Relaxed crystal structures

AgAuP3 (C2/m), relaxed in r2SCAN:
{"group": "C2/m", "cell": {"a": 5.83, "b": 14.81, "c": 4.726, "beta": 106.81}, "sites": [["Ag", "4e", 0.25, 0.25, 0], ["Au", "4h", 0, 0.1095, 0.5], ["P", "4i", 0.3173, 0, 0.0335], ["P", "8j", 0.167, 0.3803, 0.6809]]}

AgP3H6 (I212121), relaxed in r2SCAN:
{"group": "I2_12_12_1", "cell": {"a": 9.998, "b": 6.125, "c": 11.034}, "sites": [["Ag", "4c", 0, 0.25, 0.1199], ["P", "4a", 0.1343, 0, 0.25], ["P", "8d", 0.1408, 0.4869, 0.9861], ["H", "8d", 0.2307, 0.1213, 0.316], ["H", "8d", 0.1184, 0.7151, 0.9875], ["H", "8d", 0.1461, 0.4669, 0.8583]]}

AuPH (C2/c), relaxed in r2SCAN:
{"group": "C2/c", "cell": {"a": 13.637, "b": 8.387, "c": 7.754, "beta": 123.2}, "sites": [["Au", "4a", 0, 0, 0], ["Au", "4d", 0.25, 0.25, 0.5], ["P", "8f", 0.9395, 0.2291, 0.0817], ["H", "8f", 0.9739, 0.3655, 0.02]]}

Au3P3H4 (C2/c), relaxed in r2SCAN:
{"group": "C2/c", "cell": {"a": 10.411, "b": 4.507, "c": 15.06, "beta": 97.54}, "sites": [["Au", "4a", 0, 0, 0], ["Au", "8f", 0.8639, 0.651, 0.1413], ["P", "4e", 0, 0.9077, 0.25], ["P", "8f", 0.7097, 0.3594, 0.0554], ["H", "8f", 0.6991, 0.0993, 0.1072], ["H", "8f", 0.0774, 1.1142, 0.2105]]}

Au3P3H4 (C2/c), relaxed in r2SCAN:
{"group": "C2/c", "cell": {"a": 10.3, "b": 4.652, "c": 20.417, "beta": 114.2}, "sites": [["Au", "4a", 0, 0, 0], ["Au", "8f", 0.9165, 0.4525, 0.1452], ["P", "4e", 0, 0.7192, 0.25], ["P", "8f", 0.8409, 0.1569, 0.0455], ["H", "8f", 0.7687, 0.918, 0.0579], ["H", "8f", 0.8961, 0.9183, 0.2494]]}

Au3P3H4 (I212121), relaxed in r2SCAN:
{"group": "I2_12_12_1", "cell": {"a": 6.015, "b": 7.27, "c": 16.728}, "sites": [["Au", "4c", 0, 0.25, 0.1743], ["Au", "8d", 0.2522, 0.7584, 0.106], ["P", "4b", 0.25, 0.5508, 0], ["P", "8d", 0.2678, 0.0222, 0.1848], ["H", "8d", 0.4808, 0.102, 0.1755], ["H", "8d", 0.4287, 0.425, 0.0005]]}

Ag3P3H4 (C2/c), relaxed in r2SCAN:
{"group": "C2/c", "cell": {"a": 10.844, "b": 4.327, "c": 14.896, "beta": 94.86}, "sites": [["Ag", "4a", 0, 0, 0], ["Ag", "8f", 0.8645, 0.683, 0.1381], ["P", "4e", 0, 0.9411, 0.25], ["P", "8f", 0.7086, 0.3772, 0.0542], ["H", "8f", 0.6942, 0.1142, 0.1097], ["H", "8f", 0.073, 1.1601, 0.2079]]}

AuPH (R-3m), relaxed in r2SCAN:
{"group": "R-3m", "cell": {"a": 18.767, "c": 4.394}, "sites": [["Au", "18f", 0.2071, 0, 0], ["P", "18h", 0.8671, 0.1329, 0.185], ["H", "18h", 0.87, 0.13, 0.5062]]}

AuPS4 (P42/mcm), relaxed in r2SCAN:
{"group": "P4_2/mcm", "cell": {"a": 5.606, "c": 12.382}, "sites": [["Au", "2a", 0, 0, 0], ["P", "2b", 0, 0, 0.25], ["S", "8o", 0.1964, 0.1964, 0.1428]]}
